Relaxed structures from a DFT study of these cases:
- bis(acetylacetonato)dioxomolybdenum adsorbed on hydroxylated monoclinic ZrO2(-111), with 4.5 bridging OH per nm²
- the reaction MoO2(acac)2 → MoC10H14O6* (in which its C bonds to the surface's O; MoO2(acac)2 = bis(acetylacetonato)dioxomolybdenum) on hydroxylated monoclinic ZrO2(-111), with 4.5 bridging OH per nm²
- the reaction O-H* + MoO2(acac)2 → O-MoO2(acac)* + Hacac (MoO2(acac)2 = bis(acetylacetonato)dioxomolybdenum) on hydroxylated monoclinic ZrO2(-111), with 4.5 bridging OH per nm²
- the reaction MoO2(acac)2 → MoO2(acac)* + acac* (MoO2(acac)2 = bis(acetylacetonato)dioxomolybdenum) on hydroxylated monoclinic ZrO2(-111), with 4.5 bridging OH per nm²
- the reaction O-H* + MoO2(acac)2 → O-MoO(OH)(acac)2* (MoO2(acac)2 = bis(acetylacetonato)dioxomolybdenum) on hydroxylated monoclinic ZrO2(-111), with 4.5 bridging OH per nm²

They can include metastable forms and reference structures, such as a clean host or a free molecule. Learned potentials proposed many of the starting structures, and made any amorphous part.

A slab (H12O78Zr36), relaxed in r2SCAN+rVV10 with the first 45 atoms held:
126
Lattice="11.9703 0 0 -4.9808 11.1149 0 0 0 32.5" pbc="T T F"
H 0.136 2.003 6.001
H 6.455 5.707 6.001
H 0.808 9.414 6
H 7.439 2.71 6.131
H 1.79 6.416 6.131
H -3.862 10.115 6.135
O -0.314 2.757 6.399
O 6.005 6.461 6.4
O 0.357 10.167 6.4
O 7.946 3.331 6.665
O 2.297 7.037 6.664
O -3.355 10.739 6.665
O 10.665 0.424 7.316
O 5.014 4.129 7.315
O -0.636 7.834 7.316
O 4.15 0.677 7.63
O 8.146 0.699 7.563
Zr 9.684 2.355 7.648
O -1.501 4.382 7.631
O 2.496 4.404 7.561
Zr 4.033 6.059 7.648
O -3.154 8.109 7.562
O 4.819 8.087 7.63
Zr -1.617 9.764 7.648
Zr 3.741 2.632 8.046
Zr -1.91 6.337 8.046
Zr 4.411 10.042 8.046
Zr 6.226 0.108 8.101
Zr 0.575 3.813 8.1
Zr 6.894 7.518 8.101
O 1.75 2.014 8.175
O 8.07 5.719 8.178
O 2.42 9.424 8.178
Zr 0.501 0.4 8.405
Zr 6.821 4.106 8.405
Zr 1.17 7.811 8.405
O 5.89 2.14 8.743
O 0.24 5.845 8.743
O 6.559 9.55 8.743
O -0.659 2.231 9.026
O 5.661 5.936 9.027
O 0.01 9.641 9.027
O 8.57 3.07 9.241
O 2.919 6.775 9.241
O -2.731 10.48 9.24
O 3.806 3.02 9.991
O -1.846 6.75 9.969
O 4.465 10.432 9.996
O 6.687 0.195 10.333
O 1.032 3.896 10.306
O 7.352 7.613 10.303
O 0.249 0.327 10.545
O 6.557 4.01 10.541
O 0.914 7.733 10.545
Zr -0.094 5.736 10.832
Zr 6.227 9.452 10.844
Zr 5.559 2.027 10.861
O 4.247 0.467 11.009
O -1.411 4.158 10.976
O 4.917 7.881 10.993
Zr 6.041 6.037 11.123
Zr -0.289 2.344 11.165
Zr 0.403 9.744 11.214
Zr 8.623 3.544 11.254
Zr 2.963 7.294 11.271
Zr -2.675 10.979 11.26
O 9.742 1.72 11.438
O 4.109 5.446 11.446
O -1.547 9.14 11.462
Zr 8.411 0.137 11.622
Zr 2.782 3.877 11.57
Zr -2.883 7.576 11.56
O 1.779 1.901 11.893
O 8.094 5.576 11.854
O 2.463 9.296 11.916
O 7.298 1.987 12.135
O 1.661 5.69 12.062
O -3.992 9.425 12.103
O -1.208 6.498 12.394
O 4.541 2.909 12.468
O 5.222 10.293 12.46
O 6.152 6.595 13.139
O -0.215 2.884 13.193
O 0.484 10.352 13.21
O 2.692 0.002 13.394
O 8.98 3.662 13.389
O 3.389 7.371 13.395
O 8.103 0.033 13.747
O 2.485 3.839 13.694
O -3.189 7.481 13.675
O 0.842 7.629 13.757
Zr 1.527 1.826 14.025
Zr 7.897 5.484 13.996
Zr 2.184 9.14 14.149
O 6.556 3.951 14.247
O 0.288 0.222 14.269
Zr 7.74 2.091 14.335
Zr 2.05 5.871 14.255
Zr -1.054 7.009 14.303
Zr -3.484 9.535 14.313
Zr 4.57 3.369 14.404
Zr 5.284 10.696 14.393
Zr 5.104 7.294 14.66
O 9.842 1.547 14.795
O 5.802 1.577 14.844
Zr -1.361 3.562 14.777
O 0.179 5.279 14.831
O 6.582 8.93 14.847
O -1.443 8.951 14.793
Zr -0.652 11.034 14.767
O 4.077 5.409 15.034
O 3.314 1.853 15.117
O -2.316 5.478 15.093
O 4.09 9.13 15.119
O 6.768 6.298 15.726
O 0.392 2.635 15.759
O 2.12 7.391 15.817
O 1.011 10.016 15.77
O 8.618 3.171 16.013
O -2.606 10.6 16.023
H 7.292 6.942 16.215
H 0.903 3.265 16.278
H 1.918 0.232 16.426
H 8.157 3.916 16.414
H 0.857 9.304 16.401
H 2.747 7.394 16.546

A slab (C5H18MoO82Zr36), relaxed in r2SCAN+rVV10 with the first 45 atoms held:
142
Lattice="11.9703 0 0 -4.9808 11.1149 0 0 0 32.5" pbc="T T F"
H 0.136 2.003 6.001
H 6.455 5.707 6.001
H 0.808 9.414 6
H 7.439 2.71 6.131
H 1.79 6.416 6.131
H -3.862 10.115 6.135
O -0.314 2.757 6.399
O 6.005 6.461 6.4
O 0.357 10.167 6.4
O 7.946 3.331 6.665
O 2.297 7.037 6.664
O -3.355 10.739 6.665
O 10.665 0.424 7.316
O 5.014 4.129 7.315
O -0.636 7.834 7.316
O 4.15 0.677 7.63
O 8.146 0.699 7.563
Zr 9.684 2.355 7.648
O -1.501 4.382 7.631
O 2.496 4.404 7.561
Zr 4.033 6.059 7.648
O -3.154 8.109 7.562
O 4.819 8.087 7.63
Zr -1.617 9.764 7.648
Zr 3.741 2.632 8.046
Zr -1.91 6.337 8.046
Zr 4.411 10.042 8.046
Zr 6.226 0.108 8.101
Zr 0.575 3.813 8.1
Zr 6.894 7.518 8.101
O 1.75 2.014 8.175
O 8.07 5.719 8.178
O 2.42 9.424 8.178
Zr 0.501 0.4 8.405
Zr 6.821 4.106 8.405
Zr 1.17 7.811 8.405
O 5.89 2.14 8.743
O 0.24 5.845 8.743
O 6.559 9.55 8.743
O -0.659 2.231 9.026
O 5.661 5.936 9.027
O 0.01 9.641 9.027
O 8.57 3.07 9.241
O 2.919 6.775 9.241
O -2.731 10.48 9.24
O 3.797 3.005 9.982
O -1.86 6.705 9.988
O 4.469 10.429 9.991
O 6.692 0.193 10.322
O 1.023 3.9 10.309
O 7.352 7.596 10.328
O 0.239 0.316 10.544
O 6.572 4.017 10.546
O 0.912 7.727 10.544
Zr 5.56 2.027 10.839
Zr -0.091 5.738 10.842
Zr 6.22 9.447 10.868
O 4.25 0.468 11.027
O -1.409 4.17 11.05
O 4.918 7.87 11.026
Zr -0.271 2.335 11.168
Zr 6.039 6.037 11.17
Zr 0.391 9.749 11.165
Zr 8.625 3.55 11.28
Zr 2.969 7.259 11.257
Zr -2.683 10.965 11.253
O 4.086 5.435 11.392
O -1.567 9.135 11.402
O 9.746 1.733 11.452
Zr 8.454 0.139 11.601
Zr 2.774 3.87 11.571
Zr -2.881 7.57 11.584
O 1.792 1.874 11.861
O 8.1 5.558 11.914
O 2.455 9.285 11.891
O 7.298 1.986 12.118
O 1.643 5.697 12.101
O -3.998 9.411 12.108
O 4.565 2.944 12.418
O -1.105 6.614 12.434
O 5.213 10.288 12.464
O -0.19 2.832 13.184
O 6.079 6.479 13.205
O 0.422 10.178 13.184
O 3.315 7.325 13.382
O -2.318 11.074 13.392
O 8.938 3.647 13.511
O 8.135 0.049 13.722
O 2.455 3.751 13.665
O -3.221 7.468 13.68
Zr 1.532 1.774 14.019
Zr 2.174 9.179 14.021
Zr 7.824 5.477 14.063
O 0.246 0.174 14.255
Zr 7.656 2.032 14.291
Zr 2.14 5.792 14.32
O 0.939 7.601 14.328
Zr -3.557 9.5 14.316
Zr 4.56 3.247 14.37
Zr -1.071 7.01 14.367
O 6.594 3.845 14.475
Zr 5.276 10.625 14.492
O 5.719 1.431 14.583
Zr -1.211 3.699 14.767
O 0.179 5.246 14.771
O 4.179 5.216 14.786
Zr 4.957 7.222 14.792
O -1.486 8.941 14.811
O 6.497 8.884 14.823
Zr -0.697 10.954 14.769
O 9.792 1.648 14.902
O 3.307 1.764 15.142
O -2.34 5.517 15.11
O 3.978 9.094 15.059
O 0.508 2.645 15.666
O 6.693 6.305 15.775
O 1.085 10.065 15.752
O 3.013 6.82 16.043
O -2.694 10.554 16.039
H 1.612 10.751 16.189
H 7.204 6.899 16.334
H 1.826 0.208 16.393
H 2.564 7.585 16.422
O 7.775 1.596 16.465
H 0.446 2.386 16.594
O 10.033 3.283 16.74
O 5.182 11.063 16.657
Mo 9.498 1.576 16.938
O -0.6 1.632 18.13
H -3.505 10.906 18.702
O 8.823 1.193 18.825
H 1.737 1.503 19.043
C -0.299 0.862 19.085
C 1.157 0.627 19.335
C 9.349 0.49 19.772
C 10.704 0.24 19.897
H 2.672 10.43 20.246
H 1.362 0.364 20.371
H 6.06 10.739 20.718
C 3.385 11.075 20.764
H 7.795 0.792 21.182
H 3.866 10.52 21.565

A slab (C10H26MoO84Zr36), relaxed in r2SCAN+rVV10 with the first 45 atoms held:
157
Lattice="11.9703 0 0 -4.9808 11.1149 0 0 0 32.5" pbc="T T F"
H 0.136 2.003 6.001
H 6.455 5.707 6.001
H 0.808 9.414 6
H 7.439 2.71 6.131
H 1.79 6.416 6.131
H -3.862 10.115 6.135
O -0.314 2.757 6.399
O 6.005 6.461 6.4
O 0.357 10.167 6.4
O 7.946 3.331 6.665
O 2.297 7.037 6.664
O -3.355 10.739 6.665
O 10.665 0.424 7.316
O 5.014 4.129 7.315
O -0.636 7.834 7.316
O 4.15 0.677 7.63
O 8.146 0.699 7.563
Zr 9.684 2.355 7.648
O -1.501 4.382 7.631
O 2.496 4.404 7.561
Zr 4.033 6.059 7.648
O -3.154 8.109 7.562
O 4.819 8.087 7.63
Zr -1.617 9.764 7.648
Zr 3.741 2.632 8.046
Zr -1.91 6.337 8.046
Zr 4.411 10.042 8.046
Zr 6.226 0.108 8.101
Zr 0.575 3.813 8.1
Zr 6.894 7.518 8.101
O 1.75 2.014 8.175
O 8.07 5.719 8.178
O 2.42 9.424 8.178
Zr 0.501 0.4 8.405
Zr 6.821 4.106 8.405
Zr 1.17 7.811 8.405
O 5.89 2.14 8.743
O 0.24 5.845 8.743
O 6.559 9.55 8.743
O -0.659 2.231 9.026
O 5.661 5.936 9.027
O 0.01 9.641 9.027
O 8.57 3.07 9.241
O 2.919 6.775 9.241
O -2.731 10.48 9.24
O 3.784 2.991 9.993
O -1.859 6.687 9.996
O 4.476 10.437 9.976
O 6.671 0.209 10.326
O 1.034 3.894 10.33
O 7.348 7.575 10.304
O 0.245 0.312 10.544
O 6.568 4.026 10.532
O 0.909 7.713 10.546
Zr 5.523 2.047 10.871
Zr -0.079 5.737 10.855
Zr 6.227 9.441 10.86
O 4.921 7.877 11.047
O 4.242 0.454 11.084
O -1.391 4.177 11.062
Zr 6.032 6.029 11.148
Zr -0.257 2.328 11.157
Zr 2.969 7.255 11.243
Zr 0.403 9.747 11.162
Zr 8.637 3.575 11.253
Zr -2.682 10.915 11.283
O 9.748 1.767 11.434
O 4.071 5.44 11.368
O -1.56 9.106 11.396
Zr 8.454 0.167 11.557
Zr 2.806 3.851 11.625
Zr -2.881 7.55 11.578
O 2.484 9.291 11.827
O 1.797 1.832 11.886
O 8.081 5.567 11.906
O 7.326 2.038 12.073
O 1.648 5.692 12.132
O -4.01 9.356 12.074
O 5.239 10.381 12.425
O 4.555 2.969 12.453
O -1.1 6.614 12.468
O -0.229 2.75 13.205
O 6.041 6.401 13.194
O 0.437 10.1 13.178
O 3.295 7.359 13.381
O -2.373 10.943 13.484
O 8.122 0.047 13.646
O 8.986 3.763 13.565
O 2.408 3.727 13.718
O -3.18 7.406 13.708
Zr 1.529 1.681 14.006
Zr 7.705 5.495 14.042
Zr 2.208 9.188 13.97
Zr 7.635 2.064 14.212
Zr 2.099 5.78 14.309
O 0.913 7.594 14.296
O 0.258 0.109 14.433
O 5.723 1.416 14.413
O 6.569 3.866 14.43
Zr -1.046 7.08 14.396
Zr -3.613 9.389 14.394
Zr 5.247 10.627 14.437
Zr 4.516 3.238 14.528
O 6.319 8.816 14.479
O 4.121 5.254 14.735
Zr -1.184 3.575 14.796
O 0.077 5.246 14.79
Zr 4.902 7.256 14.775
Zr -0.576 10.976 14.811
O 9.689 1.633 14.886
O -1.515 8.98 14.976
O 3.254 1.653 15.054
O 3.948 9.162 15.128
O -2.433 5.54 15.414
O 0.552 2.623 15.664
O 1.235 10.018 15.665
O 6.703 6.442 15.769
O 2.956 6.845 16.037
H 7.219 7.186 16.128
H 1.737 10.605 16.244
O 7.682 1.734 16.34
H 9.406 5.506 16.369
H 2.51 7.626 16.387
O -3.799 9.159 16.414
H 0.477 2.179 16.512
O 10.444 0.198 16.722
O 4.89 3.112 16.655
O 10.193 3.135 16.83
H 7.324 9.46 16.763
O 4.301 0.172 16.942
Mo 9.339 1.545 16.982
C 4.247 3.112 17.744
H 3.661 5.157 17.756
C 3.649 0.652 17.924
H -2.731 10.176 18.037
O 3.312 11.033 18.001
H 0.873 9.805 18.239
C 3.636 1.992 18.336
C 4.144 4.445 18.433
H 5.155 4.826 18.6
C -2.113 10.764 18.724
O 9.089 2.265 18.888
C 2.421 11.082 18.897
H 2.224 8.97 19.003
C 1.587 9.853 19.069
H 3.087 2.189 19.247
H -1.417 10.059 19.188
H 3.604 4.401 19.377
H 2.256 0.108 19.498
C 7.207 1.092 19.718
C 8.098 2.146 19.711
H 1.042 9.857 20.01
H 7.874 4.2 20.174
H 6.411 1.079 20.447
C 7.999 3.255 20.708
H 8.936 3.326 21.264
H 7.171 3.113 21.399

A slab (H12O78Zr36), relaxed in r2SCAN+rVV10 with the first 45 atoms held:
126
Lattice="11.9703 0 0 -4.9808 11.1149 0 0 0 32.5" pbc="T T F"
H 0.136 2.003 6.001
H 6.455 5.707 6.001
H 0.808 9.414 6
H 7.439 2.71 6.131
H 1.79 6.416 6.131
H -3.862 10.115 6.135
O -0.314 2.757 6.399
O 6.005 6.461 6.4
O 0.357 10.167 6.4
O 7.946 3.331 6.665
O 2.297 7.037 6.664
O -3.355 10.739 6.665
O 10.665 0.424 7.316
O 5.014 4.129 7.315
O -0.636 7.834 7.316
O 4.15 0.677 7.63
O 8.146 0.699 7.563
Zr 9.684 2.355 7.648
O -1.501 4.382 7.631
O 2.496 4.404 7.561
Zr 4.033 6.059 7.648
O -3.154 8.109 7.562
O 4.819 8.087 7.63
Zr -1.617 9.764 7.648
Zr 3.741 2.632 8.046
Zr -1.91 6.337 8.046
Zr 4.411 10.042 8.046
Zr 6.226 0.108 8.101
Zr 0.575 3.813 8.1
Zr 6.894 7.518 8.101
O 1.75 2.014 8.175
O 8.07 5.719 8.178
O 2.42 9.424 8.178
Zr 0.501 0.4 8.405
Zr 6.821 4.106 8.405
Zr 1.17 7.811 8.405
O 5.89 2.14 8.743
O 0.24 5.845 8.743
O 6.559 9.55 8.743
O -0.659 2.231 9.026
O 5.661 5.936 9.027
O 0.01 9.641 9.027
O 8.57 3.07 9.241
O 2.919 6.775 9.241
O -2.731 10.48 9.24
O 3.788 2.993 10.002
O -1.844 6.722 9.988
O 4.456 10.422 9.98
O 6.677 0.201 10.309
O 1.041 3.889 10.335
O 7.345 7.589 10.301
O 0.248 0.326 10.539
O 6.562 4.018 10.547
O 0.914 7.718 10.542
Zr 6.228 9.439 10.84
Zr 5.553 2.029 10.85
Zr -0.089 5.736 10.859
O -1.399 4.179 11.028
O 4.919 7.874 11.05
O 4.243 0.46 11.052
Zr 0.401 9.736 11.126
Zr -0.28 2.336 11.176
Zr 6.041 6.035 11.17
Zr 8.618 3.57 11.261
Zr 2.974 7.246 11.26
Zr -2.692 10.948 11.286
O 9.732 1.752 11.398
O 4.079 5.415 11.4
O -1.541 9.14 11.438
Zr 8.427 0.177 11.576
Zr 2.774 3.846 11.616
Zr -2.878 7.576 11.569
O 1.777 1.842 11.934
O 8.107 5.593 11.887
O 2.462 9.278 11.868
O 7.299 2.004 12.117
O 1.653 5.688 12.131
O -4.008 9.394 12.053
O 5.237 10.402 12.402
O 4.551 2.884 12.472
O -1.091 6.624 12.454
O 0.488 10.258 13.144
O -0.23 2.795 13.206
O 6.064 6.426 13.187
O 8.982 3.677 13.4
O 3.331 7.356 13.399
O -2.397 11.005 13.491
O 8.095 0.041 13.677
O 2.431 3.718 13.729
O -3.161 7.481 13.668
Zr 7.817 5.499 14.045
Zr 2.234 9.17 14.018
Zr 1.5 1.752 14.082
Zr 7.8 2.102 14.331
Zr 2.092 5.777 14.343
O 0.917 7.617 14.273
Zr 4.591 3.242 14.419
O 6.593 3.881 14.356
Zr -1.072 7.026 14.398
O 6.335 8.826 14.446
Zr -3.636 9.399 14.42
Zr 5.237 10.656 14.359
O 0.279 0.136 14.589
Zr -0.561 10.956 14.66
O 5.868 1.479 14.845
O 9.827 1.526 14.781
Zr -1.351 3.587 14.782
O 0.148 5.229 14.79
O 4.172 5.192 14.802
Zr 4.962 7.235 14.778
O -1.49 9.074 15.01
O 3.332 1.663 15.135
O -2.33 5.518 15.112
O 3.963 9.196 15.161
O 6.75 6.417 15.735
O 1.101 9.99 15.736
O 0.352 2.634 15.778
O 8.718 3.169 16.041
O 2.983 6.842 16.019
H 7.269 7.157 16.131
H 1.628 10.624 16.233
H 0.109 1.896 16.348
H 8.279 3.924 16.45
H 2.539 7.594 16.428
O -3.835 8.795 16.365
H -3.011 8.739 16.856

A slab (C10H26MoO84Zr36), relaxed in r2SCAN+rVV10 with the first 45 atoms held:
157
Lattice="11.9703 0 0 -4.9808 11.1149 0 0 0 32.5" pbc="T T F"
H 0.136 2.003 6.001
H 6.455 5.707 6.001
H 0.808 9.414 6
H 7.439 2.71 6.131
H 1.79 6.416 6.131
H -3.862 10.115 6.135
O -0.314 2.757 6.399
O 6.005 6.461 6.4
O 0.357 10.167 6.4
O 7.946 3.331 6.665
O 2.297 7.037 6.664
O -3.355 10.739 6.665
O 10.665 0.424 7.316
O 5.014 4.129 7.315
O -0.636 7.834 7.316
O 4.15 0.677 7.63
O 8.146 0.699 7.563
Zr 9.684 2.355 7.648
O -1.501 4.382 7.631
O 2.496 4.404 7.561
Zr 4.033 6.059 7.648
O -3.154 8.109 7.562
O 4.819 8.087 7.63
Zr -1.617 9.764 7.648
Zr 3.741 2.632 8.046
Zr -1.91 6.337 8.046
Zr 4.411 10.042 8.046
Zr 6.226 0.108 8.101
Zr 0.575 3.813 8.1
Zr 6.894 7.518 8.101
O 1.75 2.014 8.175
O 8.07 5.719 8.178
O 2.42 9.424 8.178
Zr 0.501 0.4 8.405
Zr 6.821 4.106 8.405
Zr 1.17 7.811 8.405
O 5.89 2.14 8.743
O 0.24 5.845 8.743
O 6.559 9.55 8.743
O -0.659 2.231 9.026
O 5.661 5.936 9.027
O 0.01 9.641 9.027
O 8.57 3.07 9.241
O 2.919 6.775 9.241
O -2.731 10.48 9.24
O 3.79 3.001 9.997
O -1.836 6.727 9.986
O 4.456 10.424 9.981
O 6.682 0.197 10.311
O 1.041 3.893 10.328
O 7.345 7.605 10.313
O 0.249 0.326 10.539
O 0.915 7.718 10.544
O 6.556 4.017 10.55
Zr 5.561 2.032 10.848
Zr -0.082 5.734 10.858
Zr 6.208 9.453 10.856
O 4.246 0.46 11.021
O -1.401 4.181 11.009
O 4.915 7.872 11.047
Zr 0.405 9.738 11.125
Zr -0.284 2.34 11.171
Zr 6.039 6.046 11.192
Zr 8.616 3.57 11.252
Zr 2.976 7.244 11.272
Zr -2.677 10.964 11.26
O 9.737 1.753 11.399
O 4.082 5.414 11.413
O -1.542 9.14 11.437
Zr 8.443 0.17 11.591
Zr 2.774 3.849 11.607
Zr -2.872 7.564 11.554
O 1.778 1.853 11.916
O 8.108 5.599 11.859
O 2.457 9.275 11.873
O 7.305 1.995 12.11
O 1.651 5.689 12.132
O -3.993 9.406 12.068
O 5.215 10.381 12.413
O 4.526 2.857 12.466
O -1.091 6.604 12.462
O 0.475 10.27 13.146
O -0.212 2.851 13.194
O 6.073 6.438 13.216
O 8.979 3.695 13.378
O 3.342 7.349 13.422
O -2.352 11.031 13.452
O 8.079 0.044 13.7
O 2.437 3.732 13.728
O -3.169 7.477 13.656
Zr 1.506 1.76 14.049
Zr 7.822 5.481 14.019
Zr 2.229 9.163 14.01
O 6.57 3.848 14.239
Zr 7.773 2.107 14.312
Zr 2.113 5.792 14.346
O 0.904 7.62 14.262
Zr -3.635 9.434 14.258
O 0.279 0.16 14.357
Zr 4.582 3.252 14.408
Zr -1.075 7.032 14.401
O 6.361 8.835 14.428
Zr 5.207 10.677 14.428
O 9.826 1.581 14.701
Zr -0.571 10.96 14.667
Zr -1.367 3.586 14.755
O 4.162 5.189 14.85
O 5.844 1.479 14.87
O 0.18 5.237 14.898
Zr 4.988 7.264 14.886
O -1.562 9.071 14.981
O -2.314 5.509 15.088
O 3.937 9.181 15.134
O 3.303 1.675 15.157
O 6.765 6.272 15.675
O 1.073 9.974 15.744
O 0.315 2.559 15.805
O 8.661 3.178 16.016
O 2.954 6.841 16.048
H 1.607 10.62 16.217
H 0.825 3.213 16.296
H 2.528 7.609 16.445
O -3.92 9.359 16.431
H 8.257 3.917 16.495
H 11.252 0.595 16.637
H 7.121 6.265 16.579
O 5.811 10.853 16.648
O 5.626 8.238 17.075
H -0.814 5.097 17.538
Mo 6.765 9.401 17.618
O 8.219 5.648 17.913
H 2.147 2.222 18.045
H 9.983 3.836 17.999
O 0.923 0.073 18.275
C -1.556 4.793 18.287
C -2.627 5.862 18.367
C 0.537 1.112 18.883
C 1.503 2.258 18.924
O 7.793 8.352 18.891
H 0.992 3.218 18.99
C -2.198 7.084 19.013
H -1.027 4.704 19.239
O 5.645 10.079 19.224
C -2.922 8.215 19.256
H -2.158 10.194 19.272
H -1.176 7.098 19.373
C 11.266 1.214 19.539
C 10.414 0.13 19.713
H 2.138 2.159 19.81
H 8.306 0.077 19.861
H 10.998 2.155 19.997
C -2.318 9.377 19.979
H -1.373 9.107 20.443
C 9.16 0.26 20.517
H -3.015 9.742 20.736
H 9.062 1.242 20.973
H 4.16 10.602 21.288

A slab (H12O78Zr36), relaxed in r2SCAN+rVV10 with the first 45 atoms held:
126
Lattice="11.9703 0 0 -4.9808 11.1149 0 0 0 32.5" pbc="T T F"
H 0.136 2.003 6.001
H 6.455 5.707 6.001
H 0.808 9.414 6
H 7.439 2.71 6.131
H 1.79 6.416 6.131
H -3.862 10.115 6.135
O -0.314 2.757 6.399
O 6.005 6.461 6.4
O 0.357 10.167 6.4
O 7.946 3.331 6.665
O 2.297 7.037 6.664
O -3.355 10.739 6.665
O 10.665 0.424 7.316
O 5.014 4.129 7.315
O -0.636 7.834 7.316
O 4.15 0.677 7.63
O 8.146 0.699 7.563
Zr 9.684 2.355 7.648
O -1.501 4.382 7.631
O 2.496 4.404 7.561
Zr 4.033 6.059 7.648
O -3.154 8.109 7.562
O 4.819 8.087 7.63
Zr -1.617 9.764 7.648
Zr 3.741 2.632 8.046
Zr -1.91 6.337 8.046
Zr 4.411 10.042 8.046
Zr 6.226 0.108 8.101
Zr 0.575 3.813 8.1
Zr 6.894 7.518 8.101
O 1.75 2.014 8.175
O 8.07 5.719 8.178
O 2.42 9.424 8.178
Zr 0.501 0.4 8.405
Zr 6.821 4.106 8.405
Zr 1.17 7.811 8.405
O 5.89 2.14 8.743
O 0.24 5.845 8.743
O 6.559 9.55 8.743
O -0.659 2.231 9.026
O 5.661 5.936 9.027
O 0.01 9.641 9.027
O 8.57 3.07 9.241
O 2.919 6.775 9.241
O -2.731 10.48 9.24
O 3.786 2.99 9.991
O -1.845 6.708 9.981
O 4.468 10.417 9.992
O 6.678 0.198 10.33
O 1.035 3.891 10.322
O 7.348 7.608 10.308
O 0.251 0.317 10.544
O 6.553 4.012 10.539
O 0.907 7.725 10.549
Zr 5.562 2.037 10.848
Zr 6.213 9.443 10.833
Zr -0.083 5.731 10.853
O -1.4 4.17 11.025
O 4.915 7.877 11.028
O 4.251 0.461 11.063
Zr -0.28 2.336 11.176
Zr 6.029 6.037 11.166
Zr 0.394 9.745 11.201
Zr 8.62 3.552 11.257
Zr 2.961 7.258 11.261
Zr -2.667 10.977 11.272
O 9.741 1.727 11.406
O 4.083 5.428 11.403
O -1.575 9.14 11.433
Zr -2.871 7.548 11.539
Zr 8.426 0.163 11.593
Zr 2.77 3.862 11.595
O 1.776 1.859 11.916
O 8.088 5.566 11.859
O 2.472 9.284 11.864
O 7.306 1.998 12.114
O 1.644 5.702 12.109
O -4.009 9.409 12.101
O 4.544 2.907 12.435
O -1.111 6.608 12.436
O 5.264 10.34 12.453
O -0.239 2.795 13.205
O 6.076 6.508 13.188
O 0.436 10.13 13.228
O 8.996 3.662 13.395
O 3.313 7.35 13.398
O -2.364 11.051 13.493
O -3.224 7.427 13.611
O 8.099 0.04 13.675
O 2.422 3.767 13.682
Zr 7.827 5.472 14.012
Zr 2.198 9.171 14.019
Zr 1.51 1.783 14.073
Zr -3.585 9.427 14.188
Zr 7.778 2.081 14.329
O 6.59 3.877 14.264
Zr 2.07 5.786 14.343
O 0.891 7.579 14.292
Zr 4.586 3.28 14.379
Zr -1.104 7.005 14.385
Zr 5.272 10.658 14.405
O 0.316 0.133 14.559
O 5.849 1.511 14.832
O 9.831 1.5 14.813
Zr -1.355 3.573 14.787
O 0.121 5.199 14.783
O 4.169 5.224 14.8
Zr 4.951 7.228 14.784
O 6.495 8.842 14.805
Zr -0.602 11.042 14.902
O -1.722 8.936 14.998
O 3.312 1.801 15.075
O -2.361 5.51 15.12
O 4.012 9.166 15.115
O 1.182 9.952 15.717
O 0.361 2.641 15.77
O 6.699 6.255 15.756
O 8.677 3.159 16.026
O 2.971 6.852 16.025
H 7.218 6.87 16.284
H 0.188 1.933 16.4
H 8.225 3.911 16.426
H 2.516 7.601 16.425
H 1.564 10.36 16.497
O -1.196 10.931 16.801
H -1.133 10.069 17.219
